Relaxed point defects in TiN4Th3 (Pmmm)

Each is one defect in a periodic cell, named by the atoms that it adds and removes. Nearby atoms may have rearranged, and its site needn't be the most stable one. Unless it was free, the lattice is the bulk crystal's, which may come from another functional.

O in place of one N atom (N31OTh24Ti8), relaxed in r2SCAN:
64
Lattice="-7.7672 -7.0988 0 0 7.0988 9.1217 -15.5345 14.1975 18.2433" pbc="T T T"
Th -7.767 -3.549 4.56
N -5.825 -1.773 4.559
Th -7.767 0 4.562
Th -3.884 3.549 4.564
N -11.623 0 7.02
N -7.767 0 7.028
N -7.767 3.549 7.011
N -3.884 3.549 7.015
Th -9.72 1.783 7.174
Th -5.815 1.783 7.174
Th -5.83 5.326 7.174
Th -1.953 5.316 7.174
N -13.593 0 9.111
Ti -11.651 0 9.119
Ti -7.767 0 9.051
N -9.709 3.544 9.127
Ti -7.767 3.537 9.121
N -5.825 3.544 9.127
Ti -3.884 3.549 9.113
N -1.933 7.099 9.182
Th -13.594 1.774 11.062
Th -9.736 1.785 11.066
Th -9.707 5.325 11.062
Th -5.827 5.325 11.062
N -11.651 3.549 11.232
N -7.767 3.537 11.235
N -7.767 7.099 11.231
N -3.908 7.099 11.235
N -17.467 5.325 13.68
N -13.602 5.325 13.68
N -9.71 5.326 13.68
Th -15.534 7.099 13.696
Th -11.669 7.099 13.681
N -9.71 8.871 13.68
N -5.825 8.871 13.68
Th -11.651 10.648 13.686
Th -7.767 10.648 13.682
N -19.446 7.099 16.141
N -15.534 7.099 16.116
N -15.534 10.648 16.133
N -11.651 10.648 16.136
Th -17.472 8.871 16.296
Th -13.597 8.871 16.296
Th -13.582 12.415 16.296
Th -9.705 12.425 16.296
Ti -19.418 7.099 18.241
N -17.476 7.099 18.232
Ti -15.534 7.099 18.239
Ti -11.651 10.648 18.235
N -17.476 10.654 18.249
Ti -15.534 10.661 18.243
N -13.592 10.654 18.249
N -13.601 14.198 18.304
Th -21.333 8.884 20.188
Th -17.475 8.872 20.184
Th -17.504 12.412 20.188
Th -13.565 12.412 20.188
O -15.534 14.198 20.343
N -19.418 10.648 20.354
N -15.534 10.66 20.357
N -11.626 14.198 20.356
Th -19.4 14.198 22.802
N -17.467 15.972 22.801
N -13.602 15.972 22.801
